Relaxed surfaces of Ti5Si4 (Pnma)

Miller indices refer to the conventional cell with roughly a = 6.5 Å, b = 12.5 Å, c = 6.6 Å. A slab's termination, or an adsorbate's site, needn't be the most stable one. Unless it was free, the lattice is the bulk crystal's, which may come from another functional.

A (021) slab (32 Si and 40 Ti atoms), relaxed in RPBE:
72
Lattice="6.5564 0 0 0 18.4949 0 0 0 22.9518" pbc="T T F"
Si 0.206 8.653 7.269
Si 5.302 13.629 7.386
Si 4.566 17.443 7.42
Ti 4.317 1.653 7.695
Ti 5.742 6.415 7.671
Ti 6.473 11.269 7.694
Si 1.237 4.838 7.928
Ti 4.382 9.052 8.001
Ti 2.246 18.213 8.069
Si 5.496 3.9 8.24
Ti 2.112 7.159 8.263
Ti 3.316 12.034 8.333
Si 1.122 13.576 8.254
Ti 3.454 15.274 8.253
Si 6.315 0.169 8.432
Ti 1.024 2.364 8.429
Si 1.973 9.75 8.485
Ti 6.418 16.007 8.869
Ti 3.269 4.403 9.682
Si 4.384 7.009 9.691
Si 3.003 1.631 9.805
Si 5.207 10.717 9.761
Ti 5.487 13.389 9.931
Ti 4.355 18.005 10.047
Ti 0.044 8.483 10.141
Si 2.121 16.591 10.164
Ti 5.473 2.155 10.312
Ti 1.086 11.493 10.256
Ti 6.52 5.15 10.418
Ti 2.229 14.099 10.586
Ti 1.011 0.277 10.726
Si 2.129 6.647 10.738
Si 4.428 15.551 10.69
Ti 3.283 9.214 10.856
Si 3.542 11.971 10.91
Si 1.307 2.896 10.988
Si 4.585 3.933 11.964
Si 0.264 13.353 12.042
Ti 0.005 16.11 12.095
Si 5.408 0.181 12.214
Ti 4.289 6.552 12.226
Si 1.15 9.772 12.262
Ti 5.507 11.224 12.366
Ti 3.242 1.678 12.534
Ti 2.195 4.674 12.64
Ti 4.364 13.83 12.696
Si 5.399 8.733 12.788
Ti 3.322 16.84 12.81
Ti 1.077 7.319 12.905
Ti 2.209 11.935 13.021
Si 6.282 5.198 13.147
Si 1.928 14.606 13.191
Ti 6.547 2.426 13.27
Si 1.106 18.314 13.261
Ti 3.14 9.316 14.083
Ti 4.302 4.465 14.523
Si 3.037 6.66 14.52
Si 5.252 15.574 14.467
Ti 0.038 13.289 14.619
Si 2.218 2.928 14.712
Ti 0.176 10.049 14.699
Si 4.4 11.748 14.698
Ti 5.39 18.164 14.689
Ti 5.524 7.111 14.882
Si 4.515 1.99 15.024
Ti 1.104 16.271 14.95
Ti 2.464 0.413 15.281
Ti 1.039 5.175 15.257
Ti 3.195 14.055 15.257
Si 1.288 7.88 15.532
Si 2.024 11.694 15.565
Si 3.484 16.671 15.682

A (021) slab with OH added as an adsorbate (1 H, 1 O, 32 Si and 40 Ti atoms), relaxed in RPBE with the first 36 atoms held:
74
Lattice="6.5564 0 0 0 18.4949 0 0 0 22.9518" pbc="T T F"
Si 0.206 8.653 6.019
Si 5.302 13.629 6.136
Si 4.566 17.443 6.17
Ti 4.317 1.653 6.445
Ti 5.742 6.415 6.421
Ti 6.473 11.269 6.444
Si 1.237 4.838 6.678
Ti 4.382 9.052 6.751
Ti 2.246 18.213 6.819
Si 5.496 3.9 6.99
Ti 2.112 7.159 7.013
Si 1.122 13.576 7.004
Ti 3.454 15.274 7.003
Ti 3.316 12.034 7.083
Si 6.315 0.169 7.182
Ti 1.024 2.364 7.179
Si 1.973 9.75 7.235
Ti 6.418 16.007 7.619
Ti 3.269 4.403 8.432
Si 4.384 7.009 8.441
Si 5.207 10.717 8.511
Si 3.003 1.631 8.555
Ti 5.487 13.389 8.681
Ti 4.355 18.005 8.797
Ti 0.044 8.483 8.891
Si 2.121 16.591 8.914
Ti 1.086 11.493 9.006
Ti 5.473 2.155 9.062
Ti 6.52 5.15 9.168
Ti 2.229 14.099 9.336
Si 4.428 15.551 9.44
Ti 1.011 0.277 9.476
Si 2.129 6.647 9.488
Ti 3.283 9.214 9.606
Si 1.307 2.896 9.738
Si 3.542 11.971 9.66
Si 4.578 3.932 10.711
Si 0.268 13.353 10.795
Ti 0.011 16.112 10.836
Si 5.399 0.171 10.997
Ti 4.291 6.552 10.974
Si 1.152 9.77 11.014
Ti 5.511 11.226 11.115
Ti 3.228 1.687 11.279
Ti 2.189 4.667 11.394
Ti 4.366 13.83 11.441
Si 5.399 8.735 11.541
Ti 3.337 16.817 11.539
Ti 1.071 7.312 11.653
Ti 2.212 11.934 11.774
Si 6.273 5.193 11.901
Si 1.927 14.613 11.949
Si 1.156 18.334 11.948
Ti 6.534 2.428 12.011
Ti 3.142 9.313 12.837
Si 5.281 15.573 13.17
Ti 4.294 4.431 13.273
Si 3.035 6.642 13.264
Si 4.411 11.758 13.447
Ti 0.054 13.301 13.374
Si 2.191 2.903 13.478
Ti 0.184 10.053 13.452
Ti 5.537 18.191 13.544
Ti 5.519 7.105 13.629
Ti 1.122 16.321 13.734
Si 4.419 1.947 13.784
Ti 1.037 5.164 14.003
Ti 3.215 14.071 14.002
Ti 2.311 0.353 14.096
Si 1.287 7.871 14.278
Si 2.035 11.71 14.32
Si 3.561 16.684 14.353
O 0.532 18.018 15.005
H 0.343 17.894 15.95

A (021) slab with OH added as an adsorbate (1 H, 1 O, 32 Si and 40 Ti atoms), relaxed in RPBE with the first 36 atoms held:
74
Lattice="6.5564 0 0 0 18.4949 0 0 0 22.9518" pbc="T T F"
Si 0.206 8.653 6.019
Si 5.302 13.629 6.136
Si 4.566 17.443 6.17
Ti 4.317 1.653 6.445
Ti 5.742 6.415 6.421
Ti 6.473 11.269 6.444
Si 1.237 4.838 6.678
Ti 4.382 9.052 6.751
Ti 2.246 18.213 6.819
Si 5.496 3.9 6.99
Ti 2.112 7.159 7.013
Si 1.122 13.576 7.004
Ti 3.454 15.274 7.003
Ti 3.316 12.034 7.083
Si 6.315 0.169 7.182
Ti 1.024 2.364 7.179
Si 1.973 9.75 7.235
Ti 6.418 16.007 7.619
Ti 3.269 4.403 8.432
Si 4.384 7.009 8.441
Si 5.207 10.717 8.511
Si 3.003 1.631 8.555
Ti 5.487 13.389 8.681
Ti 4.355 18.005 8.797
Ti 0.044 8.483 8.891
Si 2.121 16.591 8.914
Ti 1.086 11.493 9.006
Ti 5.473 2.155 9.062
Ti 6.52 5.15 9.168
Ti 2.229 14.099 9.336
Si 4.428 15.551 9.44
Ti 1.011 0.277 9.476
Si 2.129 6.647 9.488
Ti 3.283 9.214 9.606
Si 1.307 2.896 9.738
Si 3.542 11.971 9.66
Si 4.574 3.925 10.738
Si 0.263 13.354 10.791
Ti 0.005 16.11 10.844
Si 5.41 0.181 10.964
Ti 4.289 6.552 10.975
Si 1.148 9.773 11.014
Ti 5.508 11.226 11.114
Ti 3.237 1.672 11.28
Ti 2.194 4.679 11.391
Ti 4.363 13.831 11.445
Ti 1.066 7.315 11.636
Si 5.389 8.733 11.562
Ti 3.326 16.839 11.558
Si 6.287 5.192 11.847
Ti 2.207 11.935 11.772
Si 1.928 14.606 11.94
Ti 0.01 2.426 12.015
Si 1.109 18.311 12.003
Ti 3.149 9.301 12.836
Si 3.005 6.621 13.214
Si 5.252 15.57 13.221
Ti 4.385 4.469 13.397
Si 4.397 11.747 13.446
Ti 0.035 13.283 13.365
Ti 5.405 18.154 13.439
Si 2.242 2.954 13.471
Ti 0.163 10.055 13.454
Ti 5.527 7.08 13.65
Si 4.514 1.97 13.749
Ti 1.106 16.274 13.698
Ti 2.451 0.425 14.02
Ti 0.961 5.157 14.005
Ti 3.192 14.056 14.007
Si 1.309 7.894 14.237
Si 2.024 11.693 14.316
Si 3.483 16.68 14.427
O 5.622 5.299 14.938
H 5.402 5.336 15.884
